Relaxed structures: Fm-3m Pt(100) on R-3m CuGaO2(01-12)

5 cells of Pt(100) on 2 of CuGaO2(01-12), with [031] along [2-1-10]; the film is strained by −4.0% and −4.9% in the plane and +6.0% along its normal. The learned potential PET-MAD placed the film on the substrate, for up to three pairs of terminations. DFT then relaxed up to 6 Å on each side of the interface, with the rest of the substrate held and the rest of the film rigid, and the same atoms of each slab alone.

The interface (Cu18Ga18O36Pt30), relaxed in r2SCAN+rVV10:
102
Lattice="5.92 0 0 0 5.9763 0 0 0 46.08" pbc="T T F"
O 2.959 1.851 6.579
O 5.919 1.851 6.579
Cu 0.001 0.082 7.149
Cu 2.961 0.082 7.149
Ga 1.479 2.864 7.166
Ga 4.439 2.864 7.166
O 0.001 4.229 7.533
O 2.961 4.229 7.533
O 1.481 2.615 9.083
O 4.441 2.615 9.083
Ga 0 3.848 9.518
Ga 2.96 3.848 9.518
Cu 1.483 0.838 9.584
Cu 4.442 0.838 9.584
O 1.481 5.037 10.057
O 4.441 5.037 10.057
O 0 3.352 11.456
O 2.96 3.352 11.456
Cu 0 1.578 11.985
Cu 2.96 1.578 11.985
Ga 1.48 4.566 11.985
Ga 4.44 4.566 11.985
O 0 5.78 12.515
O 2.96 5.78 12.515
O 1.48 4.085 13.912
O 4.44 4.085 13.912
Cu 1.48 2.311 14.442
Cu 4.44 2.311 14.442
Ga 0 5.299 14.442
Ga 2.96 5.299 14.442
O 1.48 0.537 14.971
O 4.44 0.537 14.971
O 0 4.818 16.369
O 2.96 4.818 16.369
Ga 1.48 0.056 16.898
Ga 4.44 0.056 16.898
Cu 0 3.044 16.898
Cu 2.96 3.044 16.898
O 0 1.27 17.428
O 2.96 1.27 17.428
O 1.48 5.551 18.825
O 4.44 5.551 18.825
Ga 0 0.789 19.355
Ga 2.96 0.789 19.355
Cu 1.48 3.777 19.355
Cu 4.44 3.777 19.355
O 1.48 2.003 19.884
O 4.44 2.003 19.884
O 0 0.308 21.282
O 2.96 0.308 21.282
Ga 1.48 1.522 21.811
Ga 4.44 1.522 21.811
Cu 0 4.51 21.811
Cu 2.96 4.51 21.811
O 2.957 2.74 22.321
O 5.918 2.739 22.327
O 1.471 1.046 23.729
O 4.433 1.054 23.723
Ga 2.954 2.303 24.236
Ga 5.906 2.28 24.26
Cu 1.465 5.25 24.269
Cu 4.436 5.261 24.263
O 1.46 3.471 24.78
O 4.436 3.494 24.792
O 2.975 1.797 26.108
O 5.873 1.756 26.165
Cu 2.878 0.047 26.669
Cu 0.04 0.004 26.78
Ga 1.474 2.904 26.758
Ga 4.413 2.994 26.78
O 0.013 4.168 27.143
O 2.89 4.239 27.104
Pt 1.629 1.251 28.834
Pt 3.967 2.413 29.242
Pt 0.431 3.601 29.225
Pt 2.818 4.863 29.158
Pt 5.182 0.116 29.276
Pt 3.314 0.6 31.228
Pt 2.143 2.997 31.224
Pt 5.725 1.815 31.294
Pt 4.521 4.207 31.294
Pt 0.989 5.4 31.267
Pt 5.099 0.004 33.335
Pt 1.554 1.188 33.338
Pt 3.892 2.39 33.316
Pt 0.357 3.572 33.348
Pt 2.723 4.781 33.346
Pt 3.313 0.587 35.42
Pt 5.681 1.783 35.42
Pt 2.128 2.978 35.42
Pt 4.497 4.173 35.42
Pt 0.945 5.368 35.42
Pt 1.534 1.182 37.5
Pt 3.902 2.377 37.5
Pt 0.35 3.573 37.5
Pt 2.718 4.768 37.5
Pt 5.086 5.963 37.5
Pt 3.308 0.584 39.536
Pt 5.676 1.779 39.536
Pt 2.124 2.975 39.536
Pt 4.492 4.17 39.536
Pt 0.94 5.365 39.536

The strained slab of Fm-3m Pt(100) alone (Pt30), relaxed in r2SCAN+rVV10:
30
Lattice="5.92 0 0 0 5.9763 0 0 0 24" pbc="T T F"
Pt 1.494 1.16 6.834
Pt 3.862 2.355 6.834
Pt 0.31 3.55 6.834
Pt 2.678 4.745 6.834
Pt 5.046 5.941 6.834
Pt 3.271 0.562 8.87
Pt 5.638 1.758 8.87
Pt 2.087 2.953 8.87
Pt 4.455 4.148 8.87
Pt 0.902 5.343 8.87
Pt 1.496 1.16 10.946
Pt 3.864 2.355 10.946
Pt 0.312 3.551 10.946
Pt 2.68 4.746 10.946
Pt 5.048 5.941 10.946
Pt 3.273 0.562 13.033
Pt 5.641 1.758 13.033
Pt 2.089 2.953 13.033
Pt 4.457 4.148 13.033
Pt 0.905 5.343 13.033
Pt 1.495 1.157 15.112
Pt 3.863 2.353 15.112
Pt 0.311 3.548 15.112
Pt 2.679 4.743 15.112
Pt 5.047 5.938 15.112
Pt 3.268 0.559 17.148
Pt 5.636 1.754 17.148
Pt 2.084 2.95 17.148
Pt 4.452 4.145 17.148
Pt 0.9 5.34 17.148
